Relaxed point defects in Ti3GeO8 (C222)

Each is one defect in a periodic cell, named by the atoms that it adds and removes. Nearby atoms may have rearranged, and its site needn't be the most stable one. Unless it was free, the lattice is the bulk crystal's, which may come from another functional.

As in place of one Ti atom (AsGe6O48Ti17, charge +1), loosely relaxed in r2SCAN:
72
Lattice="0 -9.5649 0 0 0 -10.5933 7.9446 -4.7824 -5.2967" pbc="T T T"
Ti 6.613 -11.958 -14.559
O 6.646 -9.975 -14.56
O 6.663 -4.438 -14.603
O 5.338 -12.502 -13.271
O 7.937 -7.658 -13.255
Ge 5.307 -4.829 -13.251
O 5.275 -6.719 -13.223
O 6.617 -5.184 -11.954
O 3.946 -9.971 -11.93
O 6.629 -9.178 -11.945
Ti 6.627 -7.185 -11.911
O 3.992 -4.403 -11.945
Ti 3.984 -2.415 -11.918
O 7.944 -12.387 -10.592
O 5.31 -11.526 -10.614
Ti 5.291 -9.563 -10.592
O 0.002 -7.752 -10.591
O 5.312 -7.6 -10.568
O 2.647 -6.746 -10.578
Ti 2.66 -4.782 -10.593
O 2.647 -2.817 -10.608
O 0.003 -1.814 -10.59
Ti 6.624 -11.944 -9.276
O 1.281 -9.907 -9.303
O 3.945 -9.156 -9.252
Ti 3.983 -7.148 -9.269
O 1.306 -4.372 -9.258
Ti 1.333 -2.39 -9.26
O 6.629 -9.95 -9.238
O 3.991 -5.16 -9.239
O 6.615 -4.379 -9.232
O 5.274 -12.407 -7.957
Ge 2.64 -9.52 -7.954
O 0.01 -6.69 -7.959
O 2.611 -1.847 -7.977
O 7.937 -11.472 -7.928
O 2.67 -7.628 -7.929
O 5.331 -6.626 -7.905
Ge 0.002 -4.783 -7.947
Ge 5.305 -4.733 -7.933
O 1.332 -9.163 -6.656
Ti 3.964 -11.931 -6.622
O 3.956 -9.943 -6.648
O 6.643 -9.152 -6.628
Ti 1.32 -7.163 -6.614
Ti 6.617 -7.167 -6.629
O 1.316 -5.17 -6.647
O 6.665 -5.124 -6.59
O 4 -4.375 -6.634
O 5.294 -11.529 -5.306
Ti 0.002 -9.565 -5.296
Ti 5.288 -9.563 -5.296
O 5.303 -7.6 -5.277
O 2.636 -6.748 -5.272
Ti 2.656 -4.784 -5.296
As 7.943 -4.784 -5.298
O 2.634 -2.821 -5.319
O 0.002 -1.961 -5.295
Ti 3.964 -7.197 -3.973
O 4 -5.189 -3.954
Ti 1.322 -2.401 -3.98
O 1.33 -9.967 -3.932
O 3.956 -9.185 -3.942
O 1.319 -4.394 -3.94
O 2.672 -1.937 -2.661
Ge 2.641 -9.611 -2.636
O 2.614 -7.72 -2.61
Ge 0.001 -4.782 -2.643
O 0.01 -2.873 -2.629
O 1.285 -9.221 -1.284
Ti 1.332 -7.177 -1.334
O 1.301 -5.193 -1.328

As in place of one Ti atom (AsGe6O48Ti17, atomic moments summing to 0.9 μB), loosely relaxed in r2SCAN:
72
Lattice="0 -9.5649 0 0 0 -10.5933 7.9446 -4.7824 -5.2967" pbc="T T T"
Ti 6.609 -11.974 -14.569
O 6.65 -9.982 -14.525
O 6.6 -4.398 -14.536
O 5.291 -12.439 -13.229
Ge 7.944 -9.584 -13.233
O 5.299 -6.688 -13.23
Ge 5.298 -4.782 -13.22
Ti 3.968 -11.949 -11.913
O 3.949 -9.944 -11.925
O 6.639 -9.184 -11.925
Ti 6.627 -7.17 -11.914
O 6.611 -5.166 -11.931
O 3.986 -4.386 -11.923
Ti 7.926 -14.317 -10.561
O 5.285 -11.511 -10.581
Ti 0.001 -9.561 -10.589
Ti 5.293 -9.555 -10.583
O 5.3 -7.594 -10.585
O 2.654 -6.731 -10.602
Ti 2.64 -4.775 -10.589
O 2.645 -2.814 -10.576
O 0 -1.958 -10.578
Ti 6.621 -11.938 -9.269
Ti 3.98 -7.142 -9.273
Ti 1.323 -2.386 -9.259
O 1.33 -9.941 -9.227
O 6.619 -9.932 -9.232
O 3.944 -9.133 -9.222
O 3.981 -5.156 -9.231
O 1.312 -4.395 -9.229
O 6.602 -4.377 -9.233
O 5.288 -12.428 -7.933
O 7.943 -11.461 -7.937
Ge 7.941 -9.556 -7.937
Ge 2.644 -9.532 -7.938
O 2.609 -7.587 -7.943
O 0.014 -6.745 -7.925
O 5.297 -6.679 -7.932
Ge 5.29 -4.77 -7.925
O 0.013 -2.893 -7.92
O 2.631 -1.876 -7.921
As 1.323 -7.161 -6.65
Ti 3.962 -11.948 -6.617
O 3.951 -9.932 -6.631
O 6.637 -9.171 -6.629
O 1.334 -9.088 -6.638
Ti 6.621 -7.17 -6.616
O 1.315 -5.246 -6.643
O 6.605 -5.166 -6.63
O 3.982 -4.386 -6.629
O 7.941 -12.386 -5.296
O 5.286 -11.523 -5.286
Ti 5.295 -9.563 -5.285
O 0.01 -7.564 -5.313
O 5.306 -7.606 -5.282
O 2.648 -6.768 -5.322
Ti 2.667 -4.799 -5.261
O 2.636 -2.825 -5.298
O 0.003 -1.946 -5.294
Ti 3.969 -7.183 -3.97
Ti 1.32 -2.386 -3.979
O 1.34 -9.945 -3.946
O 3.966 -9.186 -3.937
O 3.979 -5.174 -3.93
O 1.301 -4.392 -3.949
Ge 2.645 -9.562 -2.64
O 2.64 -7.657 -2.646
O -0.001 -2.869 -2.639
O 2.645 -1.903 -2.641
O 1.337 -9.173 -1.338
Ti 1.322 -7.169 -1.325
O 1.308 -5.161 -1.34

As in place of one Ti atom (AsGe6O48Ti17, charge -1), loosely relaxed in r2SCAN:
72
Lattice="0 -9.5649 0 0 0 -10.5933 7.9446 -4.7824 -5.2967" pbc="T T T"
Ti 7.942 -14.341 -15.885
O 7.944 -6.74 -15.884
Ti 6.613 -11.945 -14.573
O 6.626 -9.923 -14.558
O 6.636 -4.38 -14.511
O 7.918 -11.436 -13.285
O 5.305 -12.425 -13.219
Ge 7.93 -9.536 -13.247
O 5.307 -6.678 -13.217
Ge 5.314 -4.766 -13.21
Ti 3.968 -11.945 -11.915
O 3.958 -9.947 -11.937
O 6.628 -9.171 -11.945
Ti 6.626 -7.165 -11.892
O 6.591 -5.17 -11.905
O 3.993 -4.381 -11.909
O 7.88 -12.418 -10.551
O 5.272 -11.52 -10.568
Ti 5.303 -9.569 -10.572
O 5.294 -7.61 -10.586
O 7.923 -6.766 -10.558
O 2.662 -6.73 -10.619
Ti 2.646 -4.777 -10.589
O 2.638 -2.816 -10.594
Ti 6.606 -11.979 -9.252
O 1.351 -9.959 -9.262
O 6.643 -9.939 -9.251
Ti 3.971 -7.17 -9.27
O 1.293 -4.381 -9.255
Ti 1.324 -2.387 -9.27
O 3.97 -9.191 -9.238
O 3.947 -5.17 -9.208
O 6.575 -4.409 -9.211
O 2.632 -7.669 -8.028
O 2.657 -1.921 -7.954
O 5.286 -12.434 -7.913
O 7.938 -11.466 -7.93
Ge 2.644 -9.575 -7.944
Ge 7.937 -9.559 -7.941
O 5.286 -6.691 -7.924
Ge 5.283 -4.782 -7.924
O 0.003 -2.853 -7.933
As 1.314 -7.115 -6.676
O 1.324 -5.119 -6.654
O 3.96 -9.944 -6.649
O 1.327 -9.31 -6.643
O 6.622 -9.169 -6.647
Ti 6.62 -7.175 -6.618
O 6.596 -5.172 -6.614
O 3.994 -4.384 -6.612
Ti 3.961 -2.385 -6.61
O 7.936 -12.382 -5.305
O 5.283 -11.51 -5.282
Ti 0.027 -9.532 -5.303
Ti 5.278 -9.547 -5.284
O 5.314 -7.598 -5.271
O 2.729 -6.686 -5.255
Ti 2.661 -4.791 -5.264
O 2.645 -2.791 -5.283
O 3.946 -9.175 -3.952
Ti 1.317 -2.383 -3.979
O 1.325 -9.954 -3.919
Ti 3.987 -7.146 -3.949
O 4.015 -5.127 -3.904
O 1.315 -4.388 -3.931
Ge 2.648 -9.561 -2.642
O 2.648 -7.653 -2.639
O 0.003 -2.87 -2.627
O 2.649 -1.904 -2.637
O 1.338 -9.17 -1.337
Ti 1.322 -7.168 -1.328
O 1.302 -5.163 -1.338

As in place of one Ti atom (AsGe6O48Ti17, charge +1), relaxed in HSE06:
72
Lattice="0 -9.5649 0 0 0 -10.5933 7.9446 -4.7824 -5.2967" pbc="T T T"
Ti 6.609 -11.96 -14.552
O 6.64 -9.987 -14.558
O 6.663 -4.431 -14.602
O 5.339 -12.512 -13.271
O 7.939 -7.661 -13.252
O 5.27 -6.72 -13.22
Ge 5.303 -4.834 -13.248
O 3.949 -9.985 -11.931
O 6.626 -9.169 -11.939
Ti 6.626 -7.187 -11.911
O 6.615 -5.196 -11.947
O 3.987 -4.394 -11.939
Ti 3.978 -2.42 -11.915
O 5.309 -11.523 -10.616
Ti 5.285 -9.564 -10.593
O 0.001 -7.747 -10.591
O 5.31 -7.606 -10.569
O 2.647 -6.742 -10.581
Ti 2.655 -4.782 -10.593
O 2.647 -2.822 -10.606
O 0.002 -1.819 -10.591
Ti 6.626 -11.942 -9.28
O 1.281 -9.915 -9.302
O 3.95 -9.143 -9.25
Ti 3.978 -7.144 -9.276
O 1.309 -4.361 -9.258
Ti 1.338 -2.388 -9.255
O 6.625 -9.959 -9.243
O 3.986 -5.17 -9.243
O 6.615 -4.367 -9.237
O 5.272 -12.407 -7.961
Ge 2.644 -9.514 -7.951
O 0.007 -6.686 -7.956
O 2.609 -1.836 -7.976
O 7.937 -11.469 -7.928
O 2.676 -7.627 -7.924
O 5.332 -6.617 -7.905
Ge 0.002 -4.782 -7.947
Ge 5.303 -4.728 -7.935
Ti 3.97 -11.925 -6.618
O 3.961 -9.952 -6.642
O 1.333 -9.15 -6.649
O 6.639 -9.141 -6.627
Ti 1.32 -7.161 -6.614
Ti 6.612 -7.166 -6.637
O 1.32 -5.178 -6.642
O 6.665 -5.131 -6.586
O 3.997 -4.361 -6.635
O 5.297 -11.524 -5.305
Ti 0.001 -9.564 -5.296
Ti 5.293 -9.562 -5.295
O 0 -7.609 -5.296
O 5.303 -7.605 -5.28
O 2.638 -6.741 -5.273
Ti 2.662 -4.782 -5.296
O 2.637 -2.824 -5.32
O 0.001 -1.956 -5.296
Ti 3.968 -7.202 -3.979
O 3.995 -5.202 -3.954
Ti 1.321 -2.404 -3.984
O 1.329 -9.979 -3.938
O 3.961 -9.176 -3.947
O 1.322 -4.386 -3.945
O 2.675 -1.938 -2.665
Ge 2.643 -9.616 -2.639
O 2.613 -7.73 -2.61
Ge 0.001 -4.782 -2.643
O 0.01 -2.877 -2.631
O 1.284 -9.214 -1.284
Ti 1.336 -7.178 -1.341
O 1.305 -5.204 -1.327
As 0 -0.001 0

As in place of one Ti atom (AsGe6O48Ti17, charge -1), loosely relaxed in HSE06:
72
Lattice="0 -9.5649 0 0 0 -10.5933 7.9446 -4.7824 -5.2967" pbc="T T T"
Ti 6.63 -11.963 -14.568
O 6.624 -9.936 -14.521
O 6.575 -4.314 -14.467
O 5.316 -6.664 -13.251
O 5.253 -12.396 -13.202
O 7.936 -11.464 -13.216
Ge 5.273 -4.753 -13.211
Ti 3.961 -11.936 -11.91
O 3.977 -9.95 -11.945
O 6.639 -9.163 -11.924
Ti 6.622 -7.167 -11.923
O 6.596 -5.176 -11.912
O 3.972 -4.376 -11.928
O 5.286 -11.518 -10.571
As 0.004 -9.563 -10.585
Ti 5.301 -9.567 -10.592
O 5.285 -7.615 -10.618
O 0.004 -7.5 -10.591
O 2.651 -6.732 -10.612
Ti 2.618 -4.783 -10.594
O 2.652 -2.833 -10.573
O 0.002 -2.066 -10.593
Ti 6.62 -11.962 -9.263
O 6.637 -9.965 -9.254
Ti 3.963 -7.193 -9.283
O 3.975 -5.187 -9.262
O 6.605 -4.388 -9.259
Ti 1.317 -2.388 -9.271
O 1.382 -10.032 -9.183
O 3.974 -9.179 -9.24
O 1.319 -4.413 -9.229
O 2.631 -7.682 -7.954
O 7.936 -7.662 -7.964
O 5.256 -6.732 -7.99
Ge 5.269 -4.808 -7.972
O 5.315 -12.462 -7.933
Ge 2.673 -9.592 -7.915
Ge 0 -4.782 -7.934
O 0.01 -2.881 -7.92
O 2.687 -1.949 -7.904
O 6.63 -9.196 -6.654
O 6.543 -5.251 -6.692
O 3.962 -4.394 -6.654
O 3.971 -9.969 -6.628
O 1.347 -9.171 -6.62
Ti 1.326 -7.18 -6.626
Ti 6.63 -7.161 -6.62
O 1.306 -5.182 -6.628
Ti 3.984 -2.408 -6.613
O 5.301 -11.517 -5.284
Ti 5.33 -9.565 -5.298
O 0.001 -7.612 -5.294
O 5.293 -7.617 -5.319
O 2.66 -6.732 -5.319
Ti 2.645 -4.782 -5.298
O 2.665 -2.829 -5.271
O 0.003 -1.956 -5.297
Ti 0.001 0 -5.295
O 1.345 -9.959 -3.965
O 3.975 -9.159 -3.961
Ti 3.987 -7.152 -3.985
O 3.98 -5.166 -3.95
O 1.312 -4.381 -3.957
Ti 1.325 -2.386 -3.967
Ge 2.675 -9.536 -2.676
O 2.689 -7.614 -2.695
O 0.007 -6.682 -2.666
Ge 0.001 -4.781 -2.653
O 2.628 -1.882 -2.632
O 1.395 -9.093 -1.4
O 1.32 -5.151 -1.361
Ti 1.318 -7.181 -1.323

As in place of one Ti atom (AsGe6O48Ti17, atomic moments summing to 0.9 μB), loosely relaxed in HSE06:
72
Lattice="0 -9.5649 0 0 0 -10.5933 7.9446 -4.7824 -5.2967" pbc="T T T"
Ti 6.621 -11.966 -14.565
O 6.633 -9.962 -14.541
O 6.628 -4.385 -14.547
O 5.301 -12.469 -13.242
O 5.288 -6.696 -13.232
Ge 5.286 -4.8 -13.229
O 3.96 -9.973 -11.935
O 6.633 -9.166 -11.932
Ti 6.624 -7.178 -11.919
O 6.608 -5.186 -11.933
O 3.977 -4.39 -11.93
Ti 3.974 -2.405 -11.918
O 5.299 -11.521 -10.599
Ti 5.293 -9.566 -10.592
O 0.002 -7.666 -10.593
O 5.3 -7.61 -10.589
O 2.645 -6.742 -10.59
Ti 2.63 -4.784 -10.594
O 2.645 -2.827 -10.598
O 0.002 -1.899 -10.593
As 0 0 -10.589
Ti 6.623 -11.949 -9.273
O 1.323 -9.961 -9.256
Ti 3.975 -7.158 -9.276
O 3.977 -5.173 -9.253
Ti 1.328 -2.384 -9.266
O 6.63 -9.961 -9.247
O 3.962 -9.155 -9.246
O 1.311 -4.385 -9.247
O 6.614 -4.376 -9.242
Ge 5.285 -4.762 -7.952
O 5.292 -12.43 -7.95
O 7.939 -11.469 -7.941
Ge 2.66 -9.545 -7.933
O 2.661 -7.649 -7.935
O 0.004 -6.687 -7.942
O 5.299 -6.659 -7.943
Ge 0.001 -4.782 -7.945
O 0 -2.876 -7.942
O 2.646 -1.878 -7.945
Ti 3.972 -11.94 -6.619
O 3.968 -9.956 -6.632
O 1.336 -9.159 -6.638
O 6.637 -9.167 -6.636
Ti 1.324 -7.168 -6.622
Ti 6.62 -7.162 -6.628
O 1.314 -5.179 -6.635
O 6.615 -5.178 -6.622
O 3.983 -4.372 -6.64
O 5.305 -11.523 -5.302
Ti 0 -9.564 -5.296
Ti 5.317 -9.564 -5.295
O 0.002 -7.61 -5.297
O 5.301 -7.608 -5.294
O 2.647 -6.737 -5.291
Ti 2.653 -4.782 -5.297
O 2.649 -2.826 -5.301
O 0.002 -1.955 -5.297
O 3.97 -9.173 -3.955
Ti 3.973 -7.186 -3.978
O 3.987 -5.191 -3.951
O 1.317 -4.385 -3.95
Ti 1.323 -2.398 -3.976
O 1.333 -9.971 -3.948
Ge 2.66 -9.583 -2.657
O 2.654 -1.914 -2.651
O 2.648 -7.688 -2.648
Ge 0.001 -4.781 -2.644
O 0.006 -2.875 -2.645
O 1.325 -9.166 -1.331
Ti 1.327 -7.184 -1.33
O 1.31 -5.177 -1.342

In in place of one Ti atom (Ge6InO48Ti17, charge -1), relaxed in r2SCAN:
72
Lattice="0 -9.5649 0 0 0 -10.5933 7.9446 -4.7824 -5.2967" pbc="T T T"
Ti 6.606 -11.939 -14.588
O 6.608 -9.895 -14.586
O 6.64 -4.38 -14.52
O 7.868 -11.386 -13.328
Ge 7.935 -9.518 -13.256
O 7.929 -7.613 -13.27
O 5.295 -12.433 -13.242
O 5.301 -6.679 -13.225
Ge 5.305 -4.771 -13.237
O 3.975 -9.959 -11.965
O 6.615 -9.158 -11.976
Ti 3.975 -11.955 -11.924
Ti 6.622 -7.17 -11.918
O 6.591 -5.171 -11.92
O 3.995 -4.391 -11.923
O 5.282 -11.533 -10.585
Ti 5.309 -9.582 -10.597
O 5.304 -7.617 -10.602
O 7.931 -6.781 -10.574
O 2.657 -6.741 -10.611
Ti 2.652 -4.784 -10.596
O 2.645 -2.823 -10.61
O 7.873 -12.455 -10.515
Ti 6.607 -11.976 -9.252
O 1.354 -9.968 -9.272
O 6.666 -9.957 -9.275
O 3.985 -9.233 -9.287
Ti 3.986 -7.191 -9.292
O 1.294 -4.378 -9.273
Ti 1.324 -2.391 -9.291
O 3.954 -5.184 -9.224
O 6.58 -4.43 -9.226
Ge 2.658 -9.612 -7.958
O 2.724 -7.743 -8.032
O 2.663 -1.951 -7.973
O 5.294 -12.448 -7.926
O 7.937 -11.469 -7.928
Ge 7.942 -9.564 -7.944
O 5.299 -6.696 -7.948
Ge 5.288 -4.793 -7.94
O 3.981 -9.972 -6.683
O 6.618 -9.17 -6.667
In 1.325 -7.174 -6.653
O 1.349 -9.359 -6.632
Ti 6.617 -7.175 -6.627
O 6.594 -5.174 -6.624
O 1.302 -4.991 -6.636
O 3.997 -4.392 -6.628
Ti 3.971 -2.395 -6.622
O 7.935 -12.389 -5.315
O 5.286 -11.513 -5.302
Ti 5.282 -9.547 -5.299
O 5.307 -7.597 -5.29
Ti 2.635 -4.752 -5.299
Ti 7.941 -4.78 -5.3
O 2.661 -2.785 -5.276
Ti 0.011 -0.028 -5.301
O 2.712 -6.674 -5.211
O 3.923 -9.173 -3.98
Ti 3.985 -7.153 -3.956
Ti 1.323 -2.39 -3.964
O 1.311 -9.967 -3.909
O 4.015 -5.134 -3.932
O 1.334 -4.381 -3.91
Ge 2.65 -9.565 -2.648
O 2.658 -7.661 -2.628
O 0.001 -2.872 -2.638
O 2.646 -1.91 -2.637
O 1.343 -9.176 -1.339
Ti 1.324 -7.173 -1.33
O 1.305 -5.171 -1.339
O 0.004 -1.96 -0.018

In in place of one Ti atom (Ge6InO48Ti17, charge +1, atomic moments summing to 1.7 μB), loosely relaxed in r2SCAN:
72
Lattice="0 -9.5649 0 0 0 -10.5933 7.9446 -4.7824 -5.2967" pbc="T T T"
Ti 6.605 -11.941 -14.605
O 6.588 -9.897 -14.612
O 6.637 -4.366 -14.53
O 7.885 -11.364 -13.326
Ge 7.882 -9.498 -13.348
O 7.905 -7.606 -13.313
O 5.305 -12.419 -13.242
O 5.309 -6.653 -13.202
Ge 5.361 -4.75 -13.206
O 4.01 -9.956 -11.983
O 6.703 -5.145 -11.955
Ti 3.982 -11.949 -11.926
O 6.706 -9.178 -11.944
Ti 6.648 -7.175 -11.923
O 4.047 -4.394 -11.904
O 5.281 -11.538 -10.573
Ti 5.328 -9.585 -10.612
O 5.316 -7.622 -10.623
O 2.657 -6.745 -10.617
Ti 2.672 -4.79 -10.619
O 2.636 -2.833 -10.631
O 7.881 -12.484 -10.502
O 7.917 -6.783 -10.547
Ti 7.838 -4.831 -10.441
O 6.654 -9.971 -9.264
O 4.002 -9.23 -9.317
Ti 3.986 -7.189 -9.308
Ti 1.324 -2.391 -9.317
Ti 6.592 -11.956 -9.234
O 1.321 -9.955 -9.242
O 3.954 -5.198 -9.233
O 6.543 -4.461 -9.189
O 1.324 -4.392 -9.244
Ge 2.71 -9.631 -8.051
O 2.708 -7.764 -8.028
O 2.688 -1.958 -8.018
O 5.284 -12.476 -7.903
O 7.928 -11.472 -7.924
Ge 7.929 -9.571 -7.935
O 5.29 -6.71 -7.948
Ge 5.231 -4.814 -7.91
O 1.353 -9.467 -6.651
O 6.583 -9.174 -6.685
O 1.295 -4.883 -6.652
O 3.886 -4.418 -6.661
O 3.888 -9.951 -6.649
In 1.324 -7.175 -6.639
Ti 6.61 -7.181 -6.63
O 6.543 -5.172 -6.605
Ti 3.944 -2.389 -6.627
O 7.936 -12.385 -5.32
O 5.277 -11.507 -5.326
Ti 5.265 -9.543 -5.314
O 5.308 -7.591 -5.279
Ti 7.92 -4.775 -5.322
O 2.675 -2.782 -5.25
O 2.706 -6.645 -5.2
Ti 2.754 -4.733 -5.144
O 1.354 -9.938 -3.963
O 3.935 -9.158 -3.97
O 1.293 -4.408 -3.963
Ti 1.324 -2.391 -3.956
Ti 4.001 -7.173 -3.937
O 4.051 -5.101 -3.895
Ge 2.663 -9.559 -2.639
O 2.667 -7.657 -2.625
O 0.014 -2.884 -2.634
O 2.632 -1.898 -2.634
O 1.336 -9.185 -1.352
O 1.311 -5.162 -1.352
Ti 1.324 -7.174 -1.332
O 0.014 -1.95 -0.039

In in place of one Ti atom (Ge6InO48Ti17, charge +3), loosely relaxed in r2SCAN:
72
Lattice="0 -9.5649 0 0 0 -10.5933 7.9446 -4.7824 -5.2967" pbc="T T T"
Ti 6.558 -11.9 -14.486
O 6.661 -9.919 -14.547
O 6.448 -4.313 -14.442
O 5.222 -12.345 -13.185
O 7.913 -11.46 -13.188
Ge 7.936 -9.556 -13.212
O 7.933 -7.649 -13.231
O 5.28 -6.67 -13.203
Ge 5.224 -4.762 -13.157
O 6.567 -9.172 -11.962
Ti 6.589 -7.175 -11.909
O 3.901 -4.364 -11.94
Ti 3.898 -2.368 -11.902
O 3.749 -9.912 -11.835
O 6.5 -5.147 -11.799
Ti 5.219 -9.544 -10.652
O 7.865 -12.484 -10.584
O 5.238 -11.496 -10.588
O 5.294 -7.583 -10.554
Ti 2.593 -4.77 -10.591
O 2.612 -2.854 -10.562
O 2.633 -6.766 -10.547
In 0.017 -9.541 -10.383
Ti 6.613 -11.835 -9.308
O 1.623 -10.04 -9.296
O 6.65 -9.954 -9.322
Ti 3.971 -7.161 -9.263
O 4.049 -5.164 -9.349
O 1.34 -4.428 -9.189
Ti 1.369 -2.427 -9.192
O 4.098 -9.121 -9.128
O 6.957 -4.548 -8.79
O 5.292 -12.458 -8.02
O 7.933 -11.429 -7.978
Ge 7.932 -9.565 -8.003
O 7.899 -7.716 -8.014
Ge 5.073 -4.708 -7.989
Ge 2.749 -9.568 -7.926
O 2.698 -7.631 -7.884
O 2.673 -1.986 -7.876
O 5.39 -6.492 -7.769
O 7.589 -5.1 -7.579
O 1.282 -9.196 -6.795
O 6.596 -9.228 -6.668
O 3.916 -9.964 -6.555
Ti 6.633 -7.357 -6.594
Ti 1.321 -7.151 -6.623
O 1.324 -5.185 -6.625
O 4.106 -4.397 -6.515
Ti 3.961 -2.388 -6.545
Ti 0.129 -9.612 -5.45
O 7.884 -6.791 -5.357
O 7.933 -12.275 -5.295
O 5.291 -11.507 -5.268
O 5.259 -7.607 -5.273
O 2.667 -2.873 -5.269
O 0.004 -1.987 -5.324
Ti 5.286 -9.566 -5.235
O 2.587 -6.796 -5.22
Ti 2.64 -4.835 -5.231
O 1.505 -9.992 -4.179
O 1.322 -4.423 -3.952
Ti 1.304 -2.421 -4.009
O 4.04 -9.177 -3.858
Ti 3.96 -7.183 -3.914
O 3.923 -5.211 -3.877
Ge 2.656 -9.606 -2.76
O 2.546 -1.901 -2.612
O 2.601 -7.745 -2.528
O 0.856 -9.211 -1.842
Ti 1.258 -7.051 -1.302
O 1.263 -5.152 -1.33

In in place of one Ti atom (Ge6InO48Ti17, charge +2, atomic moments summing to 0.9 μB), loosely relaxed in r2SCAN:
72
Lattice="0 -9.5649 0 0 0 -10.5933 7.9446 -4.7824 -5.2967" pbc="T T T"
O 7.93 -12.287 -15.864
In 7.917 -4.778 -15.584
Ti 6.54 -11.882 -14.489
O 6.637 -9.906 -14.533
O 6.325 -4.298 -14.513
O 5.234 -12.344 -13.158
O 7.917 -11.461 -13.207
Ge 7.933 -9.559 -13.21
O 5.257 -6.693 -13.21
Ge 5.196 -4.778 -13.165
O 6.577 -9.172 -11.952
Ti 6.595 -7.174 -11.92
O 6.563 -5.16 -11.922
O 3.938 -4.381 -11.892
Ti 3.909 -2.363 -11.888
O 3.78 -9.926 -11.848
O 7.92 -12.408 -10.616
O 5.234 -11.494 -10.571
Ti 5.247 -9.542 -10.607
O 2.643 -6.783 -10.561
O 7.932 -6.752 -10.611
Ti 2.589 -4.799 -10.589
O 2.615 -2.867 -10.566
O 5.3 -7.571 -10.549
Ti 6.615 -11.915 -9.323
O 1.612 -10.038 -9.268
O 6.641 -9.959 -9.307
Ti 3.982 -7.153 -9.246
O 3.927 -5.177 -9.243
O 1.293 -4.431 -9.23
O 6.628 -4.407 -9.208
Ti 1.384 -2.446 -9.189
O 4.078 -9.125 -9.134
Ge 5.173 -4.679 -8.065
O 5.299 -12.403 -7.962
O 7.931 -11.467 -7.981
Ge 2.727 -9.56 -7.894
O 2.711 -7.635 -7.89
O 0.006 -2.873 -7.912
O 2.676 -1.988 -7.869
O 5.458 -6.475 -7.795
O 7.642 -5.08 -7.243
O 1.291 -9.175 -6.735
O 6.626 -9.205 -6.673
O 1.349 -5.174 -6.661
Ti 3.993 -11.961 -6.565
O 3.939 -9.957 -6.572
Ti 6.698 -7.321 -6.61
Ti 1.323 -7.164 -6.63
O 4.155 -4.406 -6.544
Ti 0.03 -9.576 -5.367
O 5.285 -11.483 -5.257
Ti 5.3 -9.536 -5.267
O 5.275 -7.59 -5.288
O 2.618 -6.787 -5.257
O 7.894 -6.83 -5.278
Ti 2.668 -4.825 -5.285
O 2.676 -2.873 -5.285
O 1.434 -9.978 -4.117
O 1.305 -4.425 -4.006
Ti 1.312 -2.424 -4.032
O 4.017 -9.173 -3.901
Ti 3.95 -7.192 -3.939
O 3.869 -5.218 -3.849
Ge 2.675 -9.629 -2.763
Ge 0 -4.809 -2.733
O 0.013 -2.947 -2.693
O 2.588 -1.922 -2.648
O 2.576 -7.773 -2.545
O 0.949 -9.272 -1.703
O 1.283 -5.182 -1.36
Ti 1.251 -7.087 -1.292

In in place of one Ti atom (Ge6InO48Ti17, atomic moments summing to 0.8 μB), loosely relaxed in r2SCAN:
72
Lattice="0 -9.5649 0 0 0 -10.5933 7.9446 -4.7824 -5.2967" pbc="T T T"
Ti 6.605 -11.936 -14.604
O 6.627 -9.891 -14.598
O 6.623 -4.372 -14.548
O 5.277 -12.424 -13.269
O 7.853 -11.396 -13.317
O 5.314 -6.655 -13.202
Ge 5.315 -4.757 -13.247
O 3.978 -9.958 -11.963
O 6.622 -9.146 -11.994
O 6.689 -5.128 -11.975
Ti 3.98 -11.951 -11.93
Ti 6.638 -7.176 -11.931
O 4.041 -4.394 -11.901
O 5.3 -11.53 -10.599
Ti 5.326 -9.572 -10.627
O 5.314 -7.605 -10.603
O 2.663 -6.741 -10.615
Ti 2.661 -4.786 -10.608
O 2.644 -2.825 -10.629
O 7.888 -12.495 -10.495
O 7.906 -6.786 -10.542
Ti 7.834 -4.841 -10.459
O 6.679 -9.963 -9.292
O 4.019 -9.23 -9.301
Ti 3.984 -7.185 -9.291
O 1.303 -4.379 -9.278
Ti 1.328 -2.405 -9.303
Ti 6.601 -11.947 -9.248
O 1.332 -9.956 -9.24
O 3.938 -5.19 -9.205
O 6.532 -4.468 -9.208
Ge 2.721 -9.636 -8.039
O 2.697 -7.772 -8.039
Ge 0.006 -4.742 -7.967
O 0.009 -2.833 -7.966
O 2.71 -1.962 -8.019
O 5.301 -12.454 -7.926
O 7.933 -11.465 -7.927
Ge 7.937 -9.561 -7.937
O 5.275 -6.701 -7.925
Ge 5.246 -4.801 -7.903
O 1.354 -9.474 -6.651
O 6.583 -9.173 -6.691
O 3.896 -9.938 -6.633
In 1.314 -7.183 -6.647
Ti 6.615 -7.177 -6.624
O 6.59 -5.174 -6.63
O 1.301 -5.007 -6.634
O 3.987 -4.379 -6.604
Ti 3.961 -2.396 -6.616
O 7.942 -12.386 -5.316
O 5.288 -11.494 -5.324
Ti 5.287 -9.534 -5.279
O 5.326 -7.588 -5.264
Ti 2.625 -4.768 -5.289
Ti 7.932 -4.777 -5.312
O 2.648 -2.787 -5.286
O 2.718 -6.692 -5.22
O 1.348 -9.936 -3.963
O 3.948 -9.166 -3.956
Ti 1.332 -2.404 -3.962
Ti 3.992 -7.142 -3.946
O 4.003 -5.138 -3.92
O 1.331 -4.378 -3.908
Ge 2.658 -9.555 -2.647
O 2.664 -7.653 -2.626
O 0.003 -2.87 -2.63
O 2.634 -1.897 -2.641
O 1.339 -9.181 -1.351
Ti 1.327 -7.169 -1.332
O 1.307 -5.166 -1.341
O 0.013 -1.953 -0.02
